Relaxed point defects in ScInTe2 (R-3m)

Each is one defect in a periodic cell, named by the atoms that it adds and removes. Nearby atoms may have rearranged, and its site needn't be the most stable one. Unless it was free, the lattice is the bulk crystal's, which may come from another functional.

One interstitial H atom (HIn8Sc8Te16), relaxed in r2SCAN with the lattice free:
33
Lattice="4.2186 7.3068 -0.0001 0 -14.6136 0.0008 0.0013 -24.3569 -16.2582" pbc="T T T"
Te 0.03 -26.812 -14.919
Te 0.03 -34.123 -14.819
Te 2.142 -30.464 -14.819
Te 2.136 -23.157 -14.819
In 0.03 -21.941 -12.706
In 0.03 -28.939 -12.015
In 1.872 -25.749 -12.015
In 2.406 -18.442 -12.015
H 0.03 -26.812 -11.811
Te 0.029 -24.343 -9.668
Te 2.11 -20.74 -9.668
Te 0.029 -17.07 -9.652
Te 2.167 -13.433 -9.669
Sc 0.029 -12.198 -8.091
Sc 0.029 -19.477 -8.029
Sc 2.114 -15.866 -8.029
Sc 2.163 -8.559 -8.029
Te 0.029 -21.941 -6.35
Te 2.15 -18.294 -6.343
Te 0.029 -14.621 -6.343
Te 2.127 -10.987 -6.343
In 0.029 -17.069 -4.115
In 2.148 -13.422 -4.109
In 0.029 -9.751 -4.11
In 2.128 -6.115 -4.11
Te 0.029 -12.198 -1.925
Te 2.122 -8.536 -1.902
Te 0.029 -4.909 -1.902
Te 2.154 -1.229 -1.902
Sc 0.029 -14.62 -0.2
Sc 2.126 -10.987 -0.2
Sc 0.029 -7.327 -0.175
Sc 2.15 -3.68 -0.201
